Relaxed crystal structures

CuTi3S6 (R-3), relaxed in r2SCAN:
{"group": "R-3", "cell": {"a": 5.911, "c": 17.525}, "sites": [["Cu", "3a", 0, 0, 0], ["Ti", "3b", 0, 0, 0.5], ["Ti", "6c", 0, 0, 0.1698], ["S", "18f", 0.3314, -0.0019, 0.0848]]}

CuTa3S6 (C2/m), relaxed in r2SCAN:
{"group": "C2/m", "cell": {"a": 5.802, "b": 10.056, "c": 13.51, "beta": 98.52}, "sites": [["Cu", "2a", 0, 0, 0], ["Cu", "2d", 0.5, 0, 0.5], ["Ta", "4i", 0.07, 0, 0.2276], ["Ta", "8j", 0.0789, 0.3303, 0.2272], ["S", "4i", 0.3744, 0, 0.1152], ["S", "8j", 0.3674, 0.3314, 0.1109], ["S", "4i", 0.4485, 0, 0.3414], ["S", "8j", 0.4499, 0.3336, 0.3437]]}

CuTa3S6 (Cm), relaxed in r2SCAN:
{"group": "Cm", "cell": {"a": 5.795, "b": 10.037, "c": 13.196, "beta": 107.1}, "sites": [["Cu", "2a", 0, 0, 0], ["Cu", "2a", 0.6868, 0, 0.5349], ["Ta", "2a", 0.1521, 0, 0.2401], ["Ta", "4b", 0.1592, 0.331, 0.2394], ["Ta", "2a", 0.8335, 0, 0.7541], ["Ta", "4b", 0.8343, 0.3333, 0.7549], ["S", "2a", 0.4135, 0, 0.1199], ["S", "4b", 0.4058, 0.3313, 0.1162], ["S", "2a", 0.5713, 0, 0.3614], ["S", "4b", 0.5729, 0.3335, 0.3627], ["S", "2a", 0.4116, 0, 0.6307], ["S", "4b", 0.4209, 0.3303, 0.6307], ["S", "2a", 0.5807, 0, 0.8773], ["S", "4b", 0.584, 0.3325, 0.8774]]}

NaCu4S4 (P-3m1), relaxed in r2SCAN:
{"group": "P-3m1", "cell": {"a": 3.774, "c": 12.595}, "sites": [["Na", "1a", 0, 0, 0], ["S", "2d", "1/3", "2/3", 0.166], ["Cu", "2c", 0, 0, 0.2142], ["Cu", "2d", "1/3", "2/3", 0.3572], ["S", "2c", 0, 0, 0.4122]]}

NaCu4S4 (R-3m), relaxed in r2SCAN:
{"group": "R-3m", "cell": {"a": 3.803, "c": 36.429}, "sites": [["Na", "3a", 0, 0, 0], ["S", "6c", "2/3", "1/3", 0.0528], ["Cu", "6c", "1/3", "2/3", 0.0619], ["Cu", "6c", "2/3", "1/3", 0.1181], ["S", "6c", "1/3", "2/3", 0.1369]]}
